Relaxed structures: F-43m AgI(110) on P3121 BiPO4(10-10)

3 cells of AgI(110) on 2 of BiPO4(10-10), with [001] along [0001]; the film is strained by +0.7% and −1.1% in the plane and +0.5% along its normal. The learned potential PET-MAD placed the film on the substrate, for up to three pairs of terminations. DFT then relaxed up to 6 Å on each side of the interface, with the rest of the substrate held and the rest of the film rigid, and the same atoms of each slab alone.

The interface (24 Ag, 18 Bi, 24 I, 72 O and 18 P atoms), relaxed in r2SCAN+rVV10:
156
Lattice="6.4439 0 0 0 13.9054 0 0 0 50.4" pbc="T T F"
O 3.153 1.684 7.345
O 3.153 8.637 7.345
O 5.156 0.03 7.636
O 5.156 6.982 7.636
P 4.288 1.018 8.327
P 4.288 7.97 8.327
Bi 1.471 1.079 8.521
Bi 1.471 8.032 8.521
O 5.227 2.149 8.885
O 5.227 9.102 8.885
O 3.207 4.657 9.381
O 3.207 11.609 9.381
O 3.348 0.53 9.509
O 3.348 7.483 9.509
O 1.252 2.926 9.613
O 1.252 9.879 9.613
Bi 5.245 3.725 10.351
P 2.279 3.914 10.353
Bi 5.245 10.678 10.351
P 2.279 10.866 10.353
O 3.275 3.067 11.23
O 1.354 4.789 11.219
O 3.275 10.02 11.23
O 1.354 11.741 11.219
O 5.623 1.936 11.714
O 5.623 8.889 11.714
O 0.816 0.257 12.649
O 5.333 4.829 12.569
O 0.816 7.209 12.649
O 5.333 11.781 12.569
P 0 1.528 12.957
P 0 8.48 12.957
Bi 3.222 1.666 13.197
Bi 3.222 8.619 13.197
O 1.028 2.611 13.331
O 3.268 6.088 13.312
O 1.028 9.564 13.331
O 3.268 13.04 13.312
Bi 1.074 5.143 13.446
Bi 1.074 12.095 13.446
P 4.296 5.004 13.687
P 4.296 11.957 13.687
O 3.454 3.75 13.964
O 3.454 10.703 13.964
O 5.416 1.31 14.083
O 5.416 8.263 14.083
O 5.138 5.39 14.911
O 5.138 12.343 14.911
O 2.99 1.289 15.386
O 2.99 8.242 15.386
O 1.12 6.508 15.581
O 1.12 13.46 15.581
Bi 5.37 0.144 16.332
P 2.148 0.421 16.332
Bi 5.37 7.097 16.332
P 2.148 7.374 16.332
O 3.176 6.508 17.083
O 3.176 13.46 17.083
O 1.306 1.289 17.279
O 1.306 8.242 17.279
O 5.602 5.39 17.753
O 5.602 12.343 17.753
O 5.323 1.31 18.582
O 5.323 8.263 18.582
O 0.842 3.75 18.7
O 0.842 10.703 18.7
P 0 5.004 18.978
P 0 11.957 18.978
Bi 3.222 5.143 19.218
Bi 3.222 12.095 19.218
O 3.268 2.611 19.333
O 3.268 9.564 19.333
O 1.028 6.088 19.353
O 1.028 13.04 19.353
Bi 1.074 1.666 19.468
Bi 1.074 8.619 19.468
P 4.301 1.54 19.708
P 4.314 8.504 19.716
O 3.478 0.27 20.044
O 5.399 4.798 20.102
O 3.503 7.243 20.055
O 5.422 11.73 20.106
O 5.136 1.949 20.919
O 5.209 8.998 20.868
O 0.951 3.169 21.342
O 2.948 4.729 21.449
O 3.217 11.731 21.448
O 1.21 10.229 21.726
O 0.892 0.492 22.143
P 2.033 3.799 22.292
Bi 5.486 10.627 22.327
Bi 5.457 3.597 22.358
P 2.321 10.988 22.476
O 2.962 2.673 22.823
O 3.288 9.982 23.173
Bi 2.8 0.308 23.271
O 1.177 4.482 23.336
O 5.79 8.647 23.339
O 5.407 13.217 23.343
P 6.374 0.474 23.385
O 1.796 12.021 23.458
O 5.593 1.795 23.564
O 0.984 0.434 24.565
P 6.382 8.51 24.744
Bi 2.883 8.278 24.792
O 0.77 7.212 24.889
O 1.048 9.626 24.915
O 5.231 8.635 25.74
Ag 1.144 11.774 26.04
I 3.113 3.911 26.14
I 3.569 13.208 26.346
Ag 1.758 1.475 26.721
Ag 1.181 5.75 26.774
I 2.644 8.459 27.64
Ag 5.501 8.621 28.167
I 0.012 11.181 28.613
I 6.317 1.72 28.749
Ag 4.208 3.699 28.656
I 6.006 6.015 28.982
Ag 4.676 13.335 29.003
Ag 1.373 1.575 31.163
I 2.984 3.893 31.163
Ag 1.373 6.21 31.163
I 2.984 8.528 31.163
Ag 1.373 10.845 31.163
I 2.984 13.163 31.163
I 6.206 1.575 33.476
Ag 4.595 3.893 33.476
I 6.206 6.21 33.476
Ag 4.595 8.528 33.476
I 6.206 10.845 33.476
Ag 4.595 13.163 33.476
Ag 1.373 1.575 35.79
I 2.984 3.893 35.79
Ag 1.373 6.21 35.79
I 2.984 8.528 35.79
Ag 1.373 10.845 35.79
I 2.984 13.163 35.79
I 6.206 1.575 38.103
Ag 4.595 3.893 38.103
I 6.206 6.21 38.103
Ag 4.595 8.528 38.103
I 6.206 10.845 38.103
Ag 4.595 13.163 38.103
I 2.848 3.756 40.32
I 2.848 8.391 40.32
I 2.848 13.026 40.32
Ag 1.173 1.349 40.594
Ag 1.173 5.984 40.594
Ag 1.173 10.619 40.594
Ag 5.28 4.378 41.568
Ag 5.28 9.013 41.568
Ag 5.28 13.648 41.568
I 6.148 2.017 42.859
I 6.148 6.652 42.859
I 6.148 11.287 42.859

The strained slab of F-43m AgI(110) alone (24 Ag and 24 I atoms), relaxed in r2SCAN+rVV10:
48
Lattice="6.4439 0 0 0 13.9054 0 0 0 30.24" pbc="T T F"
I 2.878 3.902 6.889
I 2.894 8.555 6.911
I 2.886 13.203 6.92
Ag 2.016 1.65 8.239
Ag 2.036 6.258 8.182
Ag 2.018 10.917 8.194
Ag 4.353 3.276 9.162
Ag 4.36 7.888 9.174
Ag 4.37 12.526 9.165
I 6.04 5.668 9.43
I 6.034 10.299 9.448
I 6.014 1.037 9.451
Ag 1.34 1.175 11.655
I 2.951 3.493 11.655
Ag 1.34 5.81 11.655
I 2.951 8.128 11.655
Ag 1.34 10.445 11.655
I 2.951 12.763 11.655
I 6.173 1.175 13.969
Ag 4.562 3.493 13.969
I 6.173 5.81 13.969
Ag 4.562 8.128 13.969
I 6.173 10.445 13.969
Ag 4.562 12.763 13.969
Ag 1.34 1.175 16.282
I 2.951 3.493 16.282
Ag 1.34 5.81 16.282
I 2.951 8.128 16.282
Ag 1.34 10.445 16.282
I 2.951 12.763 16.282
I 6.173 1.175 18.596
Ag 4.562 3.493 18.596
I 6.173 5.81 18.596
Ag 4.562 8.128 18.596
I 6.173 10.445 18.596
Ag 4.562 12.763 18.596
I 2.815 3.356 20.812
I 2.815 7.991 20.812
I 2.815 12.626 20.812
Ag 1.14 0.949 21.087
Ag 1.14 5.584 21.087
Ag 1.14 10.219 21.087
Ag 5.247 3.978 22.06
Ag 5.247 8.613 22.06
Ag 5.247 13.248 22.06
I 6.115 1.617 23.351
I 6.115 6.252 23.351
I 6.115 10.887 23.351
